Relaxed structures from a DFT study of Cl substituting for Mo at the metastable form of the coincidence interface of tetragonal MoSi2(110) with O-terminated α-quartz SiO2(0001)

They can include metastable forms and reference structures, such as a clean host or a free molecule. Learned potentials proposed many of the starting structures, and made any amorphous part.

A periodic cell (ClMo46O84Si129), relaxed in r2SCAN with the first 48 atoms held:
260
Lattice="13.5521 0 0 6.7438 11.755 0 -0.3492 -0.0214 22.9423" pbc="T T T"
Si 16.511 5.204 0.283
Si 14.201 8.97 0.311
Si 11.928 5.315 0.405
Si 16.348 10.415 0.366
Si 7.39 2.471 0.475
Si 7.372 5.053 0.524
Si 7.349 10.39 0.49
Si 11.913 10.464 0.505
Si 9.685 6.475 0.552
Si 2.932 2.704 0.697
Mo 14.153 3.912 0.733
Mo 16.514 7.814 0.707
Mo 9.684 11.626 0.666
Mo 9.665 3.846 0.772
Si 14.214 6.468 0.814
Mo 7.365 7.794 0.77
Mo 11.899 7.837 0.845
Mo 18.674 11.575 0.752
Mo 14.141 11.664 0.805
Si 5.2 1.276 0.875
Si 9.543 1.252 0.949
Mo 5.162 3.832 0.851
Si 5.188 6.374 0.884
Si 9.77 9.127 0.893
Si 18.676 9.068 0.992
Si 13.552 1.611 1.136
Si 11.629 4.915 20.429
Si 16.412 6.561 20.674
Si 6.897 3.696 20.789
Si 12.889 10.057 20.752
Si 10.749 0.169 20.889
Si 2.037 1.526 20.91
O 11.441 3.391 20.943
Si 7.869 8.209 20.998
O 2.691 5.187 21.535
O 13.506 8.804 21.571
O 2.252 0.127 21.681
O 7.321 2.45 21.734
O 11.479 5.898 21.707
O 16.265 7.817 21.652
O 6.627 4.956 21.784
O 17.121 10.687 21.896
O 12.354 11.065 21.929
O 11.217 1.247 22.045
O 7.086 9.258 22.014
O 1.825 2.641 22.101
O 8.364 7.029 22.054
Si 11.406 2.902 22.54
Mo 1.787 1.884 2.917
Si 8.567 3.204 2.945
Si 10.796 4.5 2.89
Si 15.295 4.525 2.935
Si 15.341 7.143 2.948
Si 13.051 8.451 2.943
Si 8.539 11.037 2.919
Si 13.059 11.018 2.927
Si 17.539 11.035 2.921
Si 4.017 0.563 2.972
Si 8.524 0.553 3.039
Mo 6.279 1.889 3.042
Mo 10.822 1.872 3.024
Si 4.035 3.227 2.995
Si 13.036 3.303 2.963
Si 6.291 4.479 2.958
Mo 4.022 5.829 3.041
Mo 8.545 5.824 2.968
Mo 13.061 5.838 2.993
Si 6.299 7.114 3.003
Si 10.81 7.127 2.97
Si 8.503 8.409 2.961
Si 17.521 8.418 3.048
Mo 6.284 9.729 3.044
Mo 10.777 9.745 3.045
Mo 15.314 9.729 3.04
Si 13.059 0.476 3.104
Si 5.17 1.251 5.212
Si 9.705 1.265 5.245
Si 2.875 2.549 5.23
Mo 14.182 3.849 5.232
Si 7.43 5.168 5.219
Si 5.131 6.461 5.234
Si 9.65 6.451 5.206
Si 14.159 6.467 5.223
Mo 11.92 7.774 5.24
Si 9.664 9.084 5.219
Si 14.186 9.092 5.218
Si 11.916 10.383 5.249
Si 16.415 10.382 5.239
Mo 9.636 11.71 5.231
Si 0.651 1.262 5.262
Si 7.422 2.557 5.255
Si 11.927 2.561 5.272
Mo 5.151 3.858 5.256
Mo 9.678 3.859 5.251
Si 11.925 5.165 5.257
Si 16.432 5.167 5.258
Mo 7.404 7.767 5.255
Mo 16.429 7.778 5.279
Si 5.15 9.084 5.251
Si 7.399 10.373 5.261
Mo 14.168 11.696 5.266
Mo 18.684 11.696 5.279
Si 4.017 0.594 7.451
Si 8.534 0.607 7.464
Mo 1.771 1.89 7.488
Mo 6.286 1.91 7.504
Mo 10.766 1.902 7.515
Si 4.018 3.222 7.5
Si 8.559 3.236 7.548
Si 6.26 4.514 7.495
Mo 4.008 5.832 7.495
Mo 8.537 5.82 7.509
Mo 13.039 5.83 7.513
Si 6.274 7.117 7.519
Si 10.806 7.125 7.452
Si 15.296 7.134 7.501
Si 8.528 8.427 7.493
Si 13.073 8.445 7.509
Si 17.562 8.421 7.512
Mo 6.27 9.709 7.483
Mo 10.776 9.736 7.472
Si 8.505 11.041 7.507
Si 13.027 11.049 7.514
Si 17.577 11.04 7.526
Si 13.037 0.61 7.551
Si 13.042 3.2 7.647
Si 10.799 4.481 7.626
Si 15.294 4.497 7.56
Mo 15.27 9.731 7.551
Mo 5.132 3.875 9.642
Si 5.067 1.29 9.673
Si 9.65 1.263 9.719
Si 2.882 2.508 9.747
Si 7.4 5.172 9.717
Si 9.719 6.523 9.678
Si 14.224 6.479 9.734
Mo 7.438 7.745 9.718
Mo 11.998 7.839 9.701
Mo 16.413 7.854 9.743
Si 9.695 9.075 9.741
Si 7.342 10.373 9.745
Si 11.835 10.415 9.747
Si 16.357 10.465 9.68
Mo 9.596 11.67 9.672
Mo 14.081 11.727 9.735
Mo 18.681 11.661 9.705
Si 0.644 1.258 9.76
Si 7.316 2.593 9.76
Mo 14.275 3.854 9.786
Si 2.908 5.17 9.778
Si 5.07 6.451 9.778
Si 5.186 9.121 9.754
Mo 9.589 3.967 9.931
Si 12.058 5.169 9.86
Mo 14.155 9.168 10.426
Cl 10.905 1.104 11.654
O 9.585 3.902 11.907
Si 9.002 11.192 11.932
Si 6.64 0.533 11.968
Si 7.472 6.873 11.968
Si 12.336 7.524 12.033
Si 16.63 8.7 11.975
Si 15.019 3.333 12.252
O 5.284 1.233 12.565
O 3.071 2.784 12.583
O 15.439 9.63 12.688
O 9.761 9.974 12.678
O 6.071 6.818 12.834
O 13.611 6.862 12.783
O 8.488 6.031 12.929
O 7.751 11.513 12.941
O 13.911 2.28 12.958
O 17.903 8.884 12.984
O 15.066 4.667 13.224
O 11.304 7.875 13.241
O 7.533 0.222 13.294
Si 9.137 4.57 13.301
Si 4.318 2.217 13.462
Si 13.768 0.899 13.803
Si 5.373 7.906 13.804
Si 10.45 9.114 13.839
Si 14.263 5.874 13.895
Si 15.134 10.732 13.887
O 5.332 3.329 14.095
O 8.002 3.655 14.057
O 12.316 0.31 14.288
O 10.411 4.806 14.287
O 6.567 8.792 14.455
O 16.509 11.292 14.485
O 3.644 1.329 14.648
O 11.488 10.114 14.569
O 15.314 6.795 14.731
O 9.276 8.494 14.739
O 13.048 5.269 14.754
O 4.458 7.114 14.86
Si 6.682 3.527 15.005
O 14.165 9.999 14.952
O 0.996 1.184 15.18
Si 17.836 11.719 15.324
Si 11.578 5.06 15.384
Si 7.842 8.678 15.464
Si 12.696 10.126 15.649
Si 2.454 1.584 15.722
Si 16.619 6.978 15.679
O 6.552 4.911 15.841
O 6.806 2.256 16.023
O 2.473 3.146 16.11
O 10.76 1.296 16.182
O 11.249 6.419 16.207
O 7.616 7.356 16.343
O 7.944 10.058 16.286
O 11.71 3.773 16.356
O 18.085 10.474 16.36
O 12.624 11.523 16.439
O 16.453 8.343 16.538
O 3.226 5.667 16.59
O 12.462 8.835 16.573
Si 7.16 5.93 16.945
O 2.625 0.571 16.962
Si 6.436 1.121 17.133
Si 11.177 2.494 17.19
Si 2.623 4.312 17.217
Si 11.895 7.478 17.246
Si 17.277 9.47 17.378
Si 8.478 11.053 17.442
O 8.484 5.244 17.573
O 14.713 4.644 17.817
O 7.785 0.709 17.946
O 9.867 2.993 18.01
O 5.99 6.255 18.01
O 13.184 6.83 17.956
O 5.267 1.669 18.11
O 12.34 1.938 18.183
O 10.69 7.891 18.246
O 16.179 10.336 18.217
O 7.143 11.545 18.195
O 3.655 3.793 18.326
O 4.811 8.686 18.311
O 9.52 10.271 18.369
Si 9.235 4.333 18.676
Si 14.083 5.783 18.785
Si 15.226 11.423 18.979
Si 13.132 0.851 19.091
Si 4.438 2.634 19.119
Si 5.439 7.367 19.055
Si 10.277 9.132 19.191
O 10.459 5.183 19.329
O 15.288 6.573 19.498
O 8.114 3.949 19.765
O 13.107 5.039 19.819
O 11.637 9.688 19.826
O 14.043 10.714 19.82
O 6.76 7.795 19.916
O 18.788 11.734 19.942
O 9.459 0.509 19.983
O 0.665 1.585 20.041
O 3.346 1.822 19.996
O 4.324 6.654 19.961
O 5.511 3.376 20.051
O 9.233 8.689 20.334

A periodic cell (Mo47O84Si129), relaxed in r2SCAN with the first 48 atoms held:
260
Lattice="13.5521 0 0 6.7438 11.755 0 -0.3492 -0.0214 22.9423" pbc="T T T"
Si 16.511 5.204 0.283
Si 14.201 8.97 0.311
Si 11.928 5.315 0.405
Si 16.348 10.415 0.366
Si 7.39 2.471 0.475
Si 7.372 5.053 0.524
Si 7.349 10.39 0.49
Si 11.913 10.464 0.505
Si 9.685 6.475 0.552
Si 2.932 2.704 0.697
Mo 14.153 3.912 0.733
Mo 16.514 7.814 0.707
Mo 9.684 11.626 0.666
Mo 9.665 3.846 0.772
Si 14.214 6.468 0.814
Mo 7.365 7.794 0.77
Mo 11.899 7.837 0.845
Mo 18.674 11.575 0.752
Mo 14.141 11.664 0.805
Si 5.2 1.276 0.875
Si 9.543 1.252 0.949
Mo 5.162 3.832 0.851
Si 5.188 6.374 0.884
Si 9.77 9.127 0.893
Si 18.676 9.068 0.992
Si 13.552 1.611 1.136
Si 11.629 4.915 20.429
Si 16.412 6.561 20.674
Si 6.897 3.696 20.789
Si 12.889 10.057 20.752
Si 10.749 0.169 20.889
Si 2.037 1.526 20.91
O 11.441 3.391 20.943
Si 7.869 8.209 20.998
O 2.691 5.187 21.535
O 13.506 8.804 21.571
O 2.252 0.127 21.681
O 7.321 2.45 21.734
O 11.479 5.898 21.707
O 16.265 7.817 21.652
O 6.627 4.956 21.784
O 17.121 10.687 21.896
O 12.354 11.065 21.929
O 11.217 1.247 22.045
O 7.086 9.258 22.014
O 1.825 2.641 22.101
O 8.364 7.029 22.054
Si 11.406 2.902 22.54
Mo 1.783 1.886 2.921
Si 8.559 3.207 2.939
Si 10.791 4.504 2.888
Si 15.294 4.53 2.932
Si 15.339 7.149 2.949
Si 13.047 8.457 2.946
Si 8.535 11.041 2.924
Si 13.055 11.023 2.933
Si 17.534 11.037 2.92
Si 4.013 0.566 2.977
Si 8.518 0.556 3.04
Mo 6.273 1.892 3.047
Mo 10.816 1.876 3.026
Si 4.032 3.231 2.998
Si 13.033 3.307 2.958
Si 6.286 4.483 2.961
Mo 4.021 5.834 3.044
Mo 8.541 5.828 2.971
Mo 13.058 5.843 2.992
Si 6.296 7.119 3.008
Si 10.807 7.134 2.972
Si 8.498 8.413 2.965
Mo 6.279 9.733 3.049
Mo 15.31 9.733 3.047
Si 13.052 0.479 3.106
Si 17.518 8.424 3.05
Mo 10.772 9.749 3.051
Si 5.164 1.256 5.225
Si 9.694 1.268 5.236
Si 2.869 2.555 5.234
Mo 9.671 3.864 5.245
Mo 14.18 3.858 5.226
Si 7.421 5.175 5.223
Si 11.925 5.178 5.237
Si 5.125 6.469 5.243
Si 9.64 6.463 5.207
Si 14.157 6.478 5.218
Mo 11.914 7.782 5.25
Si 9.656 9.093 5.23
Si 14.179 9.103 5.229
Si 16.408 10.389 5.246
Mo 9.626 11.719 5.246
Si 14.198 1.271 5.261
Si 7.41 2.562 5.259
Si 11.917 2.565 5.267
Mo 5.142 3.865 5.263
Si 16.43 5.175 5.259
Mo 7.395 7.776 5.265
Mo 16.424 7.786 5.286
Si 5.142 9.092 5.259
Si 7.39 10.378 5.273
Si 11.907 10.39 5.26
Mo 14.163 11.703 5.277
Mo 18.674 11.703 5.283
Si 3.995 0.603 7.472
Si 8.538 0.631 7.5
Si 13.022 0.606 7.534
Mo 1.739 1.917 7.504
Mo 6.28 1.914 7.511
Mo 10.792 1.943 7.54
Si 4.012 3.227 7.508
Si 8.55 3.231 7.537
Si 6.257 4.52 7.511
Si 10.79 4.519 7.538
Si 15.291 4.514 7.539
Mo 3.996 5.838 7.511
Mo 8.53 5.824 7.51
Mo 13.044 5.83 7.505
Si 6.268 7.127 7.536
Si 10.789 7.142 7.467
Si 15.29 7.154 7.499
Si 8.509 8.429 7.517
Si 17.556 8.441 7.528
Si 13.062 8.458 7.526
Mo 6.25 9.724 7.504
Mo 10.762 9.744 7.487
Si 8.489 11.048 7.523
Si 13.014 11.061 7.528
Si 17.552 11.067 7.537
Si 13.034 3.211 7.597
Mo 15.261 9.753 7.565
Mo 5.119 3.88 9.645
Mo 11.895 0.018 9.706
Si 5.049 1.307 9.689
Si 9.684 6.473 9.71
Si 14.228 6.483 9.729
Mo 7.431 7.74 9.74
Mo 11.985 7.83 9.717
Mo 16.397 7.871 9.742
Si 16.364 10.491 9.722
Mo 9.546 11.695 9.689
Mo 14.062 11.732 9.749
Si 9.701 1.28 9.782
Si 14.087 1.294 9.753
Si 2.85 2.532 9.759
Si 7.336 2.613 9.785
Mo 9.697 3.89 9.759
Mo 14.196 3.851 9.791
Si 7.419 5.144 9.752
Si 2.92 5.203 9.804
Si 12.011 5.175 9.793
Si 5.083 6.454 9.789
Si 9.681 9.066 9.755
Si 5.18 9.15 9.816
Si 7.301 10.367 9.787
Si 11.809 10.424 9.758
Mo 14.162 9.168 10.406
Mo 11.794 2.624 10.653
Si 7.588 6.769 11.949
Si 9.003 11.186 11.944
Si 6.621 0.527 11.97
O 10.064 3.636 11.958
Si 12.338 7.5 12.04
Si 16.648 8.661 11.983
Si 14.972 3.307 12.218
O 5.249 1.2 12.565
O 3.018 2.749 12.602
O 8.656 5.801 12.728
O 15.489 9.612 12.72
O 9.777 9.964 12.669
O 13.78 2.236 12.847
O 13.612 6.83 12.787
O 6.265 6.75 12.938
O 17.95 8.766 12.964
O 7.768 11.496 12.98
Si 9.335 4.382 13.213
O 15.005 4.606 13.223
O 7.514 0.193 13.293
O 11.326 7.87 13.258
Si 4.314 2.218 13.454
Si 13.741 0.887 13.779
Si 5.449 7.843 13.811
Si 10.455 9.105 13.837
O 8.095 3.547 13.947
Si 14.278 5.857 13.902
Si 15.132 10.719 13.894
O 5.388 3.315 14.033
O 12.29 0.307 14.258
O 10.475 4.739 14.326
O 6.562 8.814 14.481
O 16.496 11.314 14.49
O 11.476 10.112 14.581
O 3.66 1.364 14.675
O 15.387 6.759 14.678
O 9.268 8.47 14.711
O 13.092 5.294 14.824
Si 6.769 3.495 14.92
O 4.527 7.045 14.863
O 14.16 9.983 14.955
O 0.982 1.288 15.116
Si 17.826 11.733 15.323
Si 11.614 5.055 15.428
Si 7.853 8.678 15.464
Si 2.438 1.63 15.709
Si 16.668 6.966 15.657
Si 12.692 10.126 15.652
O 6.666 4.889 15.758
O 6.848 2.243 15.976
O 2.471 3.187 16.106
O 10.777 1.326 16.164
O 11.245 6.421 16.22
O 7.628 7.356 16.343
O 7.984 10.06 16.28
O 11.759 3.786 16.421
O 18.091 10.502 16.367
O 12.624 11.531 16.427
O 16.489 8.357 16.471
O 3.235 5.691 16.623
O 12.46 8.841 16.584
O 2.57 0.61 16.946
Si 7.185 5.911 16.912
Si 6.452 1.132 17.106
Si 11.189 2.497 17.208
Si 2.62 4.334 17.231
Si 11.881 7.488 17.256
Si 17.288 9.465 17.36
Si 8.48 11.065 17.443
O 8.499 5.241 17.573
O 14.707 4.665 17.817
O 7.79 0.7 17.931
O 9.871 2.988 18.017
O 6.001 6.228 17.975
O 13.162 6.845 17.985
O 5.281 1.701 18.076
O 12.335 1.913 18.199
O 10.663 7.912 18.236
O 16.176 10.312 18.205
O 7.133 11.52 18.198
O 3.641 3.797 18.34
O 4.82 8.662 18.281
O 9.543 10.319 18.376
Si 9.24 4.331 18.68
Si 14.075 5.794 18.795
Si 5.45 7.341 19.032
Si 15.228 11.411 18.966
Si 13.134 0.829 19.1
Si 4.44 2.633 19.112
Si 10.272 9.152 19.19
O 10.463 5.185 19.329
O 15.281 6.582 19.505
O 8.116 3.949 19.767
O 13.11 5.034 19.826
O 11.638 9.682 19.828
O 14.043 10.712 19.815
O 4.321 6.646 19.94
O 6.763 7.774 19.91
O 9.468 0.497 19.966
O 0.669 1.574 20.037
O 3.35 1.814 19.99
O 5.513 3.37 20.05
O 18.795 11.715 19.957
O 9.221 8.709 20.326

A periodic cell (ClMo46O84Si129), relaxed in r2SCAN with the first 48 atoms held:
260
Lattice="13.5521 0 0 6.7438 11.755 0 -0.3492 -0.0214 22.9423" pbc="T T T"
Si 16.511 5.204 0.283
Si 14.201 8.97 0.311
Si 11.928 5.315 0.405
Si 16.348 10.415 0.366
Si 7.39 2.471 0.475
Si 7.372 5.053 0.524
Si 7.349 10.39 0.49
Si 11.913 10.464 0.505
Si 9.685 6.475 0.552
Si 2.932 2.704 0.697
Mo 14.153 3.912 0.733
Mo 16.514 7.814 0.707
Mo 9.684 11.626 0.666
Mo 9.665 3.846 0.772
Si 14.214 6.468 0.814
Mo 7.365 7.794 0.77
Mo 11.899 7.837 0.845
Mo 18.674 11.575 0.752
Mo 14.141 11.664 0.805
Si 5.2 1.276 0.875
Si 9.543 1.252 0.949
Mo 5.162 3.832 0.851
Si 5.188 6.374 0.884
Si 9.77 9.127 0.893
Si 18.676 9.068 0.992
Si 13.552 1.611 1.136
Si 11.629 4.915 20.429
Si 16.412 6.561 20.674
Si 6.897 3.696 20.789
Si 12.889 10.057 20.752
Si 10.749 0.169 20.889
Si 2.037 1.526 20.91
O 11.441 3.391 20.943
Si 7.869 8.209 20.998
O 2.691 5.187 21.535
O 13.506 8.804 21.571
O 2.252 0.127 21.681
O 7.321 2.45 21.734
O 11.479 5.898 21.707
O 16.265 7.817 21.652
O 6.627 4.956 21.784
O 17.121 10.687 21.896
O 12.354 11.065 21.929
O 11.217 1.247 22.045
O 7.086 9.258 22.014
O 1.825 2.641 22.101
O 8.364 7.029 22.054
Si 11.406 2.902 22.54
Mo 1.799 1.873 2.912
Si 8.572 3.192 2.94
Si 10.804 4.492 2.885
Si 15.307 4.519 2.926
Si 13.058 8.444 2.95
Si 8.55 11.025 2.919
Si 13.068 11.009 2.94
Si 17.544 11.021 2.92
Si 8.532 0.539 3.038
Si 4.029 0.551 2.975
Mo 6.287 1.879 3.039
Mo 10.832 1.86 3.013
Si 4.045 3.217 2.993
Si 13.045 3.298 2.956
Si 6.301 4.471 2.955
Mo 4.033 5.819 3.036
Mo 8.555 5.816 2.964
Mo 13.069 5.832 2.99
Si 6.309 7.104 3.003
Si 10.821 7.12 2.973
Si 15.349 7.136 2.953
Si 8.513 8.4 2.963
Mo 6.294 9.717 3.04
Mo 10.787 9.734 3.05
Mo 15.323 9.717 3.038
Si 13.07 0.461 3.094
Si 17.529 8.409 3.051
Si 0.67 1.244 5.239
Si 5.192 1.23 5.221
Si 9.716 1.241 5.233
Si 2.894 2.534 5.216
Si 11.941 2.541 5.241
Mo 5.169 3.839 5.248
Mo 9.693 3.841 5.232
Mo 14.204 3.83 5.212
Si 7.442 5.149 5.215
Si 11.945 5.153 5.24
Si 5.149 6.448 5.231
Si 9.666 6.437 5.206
Si 14.183 6.455 5.224
Si 9.682 9.064 5.222
Si 14.201 9.074 5.233
Mo 9.655 11.692 5.242
Si 7.435 2.536 5.254
Si 2.899 5.157 5.253
Mo 7.423 7.752 5.252
Mo 11.938 7.758 5.259
Mo 16.445 7.753 5.274
Si 5.162 9.067 5.252
Si 7.415 10.354 5.259
Si 11.935 10.364 5.274
Si 16.427 10.362 5.266
Mo 14.176 11.686 5.265
Mo 18.703 11.678 5.261
Si 4.034 0.572 7.456
Si 8.577 0.594 7.503
Si 13.053 0.575 7.502
Mo 1.773 1.89 7.483
Mo 6.308 1.88 7.514
Mo 10.816 1.904 7.489
Si 4.047 3.207 7.481
Si 8.588 3.198 7.527
Si 13.061 3.179 7.545
Si 6.291 4.492 7.499
Si 15.324 4.499 7.532
Mo 4.034 5.8 7.477
Mo 8.553 5.78 7.489
Mo 13.079 5.762 7.499
Si 6.298 7.097 7.514
Si 10.822 7.078 7.483
Si 8.552 8.392 7.508
Si 17.58 8.413 7.533
Mo 6.301 9.691 7.475
Mo 10.8 9.713 7.511
Mo 15.34 9.753 7.485
Si 8.516 11.017 7.505
Si 17.587 11.031 7.53
Si 10.818 4.465 7.554
Si 15.321 7.152 7.555
Si 13.088 8.391 7.556
Si 13.101 10.998 7.555
Mo 5.149 3.858 9.631
Si 11.695 10.611 9.646
Si 5.113 1.323 9.698
Si 14.118 1.277 9.701
Si 2.915 2.473 9.674
Si 7.457 5.12 9.735
Si 2.944 5.225 9.75
Si 9.711 6.41 9.699
Si 5.111 6.477 9.748
Mo 7.464 7.703 9.719
Mo 11.924 7.662 9.711
Mo 16.488 7.778 9.745
Si 16.393 10.407 9.724
Mo 9.537 11.683 9.696
Mo 18.714 11.71 9.67
Mo 7.388 0.034 9.759
Si 9.795 1.243 9.761
Si 7.387 2.589 9.768
Mo 9.723 3.838 9.812
Mo 14.3 3.817 9.808
Si 12.041 5.032 9.761
Si 14.216 6.474 9.766
Si 9.707 9.009 9.787
Si 5.213 9.11 9.774
Si 7.346 10.303 9.751
Mo 11.951 2.448 10.802
Cl 13.176 9.669 11.002
Si 15.496 3.902 11.924
Si 8.839 11.303 11.939
Si 6.791 0.793 11.971
O 9.892 3.705 11.97
Si 7.516 6.774 11.952
Si 16.595 8.757 11.959
Si 12.09 7.315 12.07
O 3.411 3.24 12.382
O 5.381 1.395 12.552
O 12.443 1.918 12.611
O 8.566 5.858 12.806
O 18.001 8.848 12.817
O 9.521 10.128 12.82
O 7.487 11.697 12.766
O 6.146 6.723 12.872
O 13.412 6.844 12.877
O 15.569 9.661 12.852
O 15.17 4.839 13.208
O 11.134 7.973 13.191
O 7.576 0.266 13.289
Si 9.273 4.44 13.256
Si 4.4 2.405 13.382
Si 13.298 0.944 13.584
Si 5.365 7.862 13.724
Si 14.218 5.924 13.939
Si 10.313 9.198 13.858
Si 15.115 10.758 13.947
O 8.098 3.571 14.043
O 5.408 3.379 14.176
O 3.419 1.539 14.339
O 10.463 4.809 14.316
O 6.517 8.746 14.441
O 12.276 0.071 14.489
O 14.307 1.78 14.558
O 11.38 10.158 14.591
O 4.358 7.13 14.748
O 16.402 11.336 14.696
O 13.105 5.147 14.793
O 15.21 6.87 14.798
O 9.209 8.499 14.786
O 14.06 10.031 14.922
Si 6.797 3.507 15.025
Si 2.164 1.759 15.362
Si 11.614 5.04 15.424
Si 7.757 8.639 15.477
Si 17.764 11.665 15.493
Si 12.616 10.162 15.639
Si 16.584 6.987 15.661
O 6.65 4.886 15.848
O 6.883 2.239 16.045
O 2.332 3.202 16.042
O 11.317 6.432 16.204
O 10.77 1.291 16.287
O 7.777 9.979 16.349
O 11.697 3.782 16.43
O 7.565 7.333 16.371
O 12.557 11.564 16.424
O 2.23 0.574 16.457
O 3.237 5.646 16.52
O 18.043 10.442 16.521
O 16.45 8.302 16.59
O 12.437 8.873 16.572
Si 7.179 5.903 16.978
Si 6.446 1.114 17.138
Si 2.579 4.326 17.17
Si 11.176 2.506 17.264
Si 11.867 7.528 17.259
Si 8.398 11.088 17.326
Si 17.248 9.398 17.482
O 8.524 5.264 17.599
O 14.694 4.729 17.788
O 7.791 0.65 17.93
O 5.994 6.18 18.041
O 13.129 6.909 18.046
O 5.281 1.678 18.114
O 9.86 2.988 18.074
O 12.352 1.979 18.248
O 10.617 7.986 18.189
O 9.59 10.457 18.229
O 7.154 11.588 18.211
O 3.614 3.755 18.257
O 16.144 10.244 18.324
O 4.799 8.613 18.381
Si 9.245 4.347 18.706
Si 14.062 5.829 18.798
Si 15.224 11.402 19.001
Si 13.132 0.862 19.122
Si 4.43 2.65 19.1
Si 5.448 7.292 19.09
Si 10.236 9.258 19.12
O 10.468 5.209 19.336
O 15.283 6.6 19.505
O 8.119 3.967 19.785
O 13.111 5.035 19.821
O 11.608 9.722 19.824
O 14.03 10.736 19.845
O 18.789 11.723 19.947
O 9.463 0.513 19.978
O 3.337 1.833 19.979
O 5.507 3.399 20.029
O 4.329 6.578 19.983
O 6.755 7.722 19.954
O 0.653 1.595 20.075
O 9.138 8.811 20.228
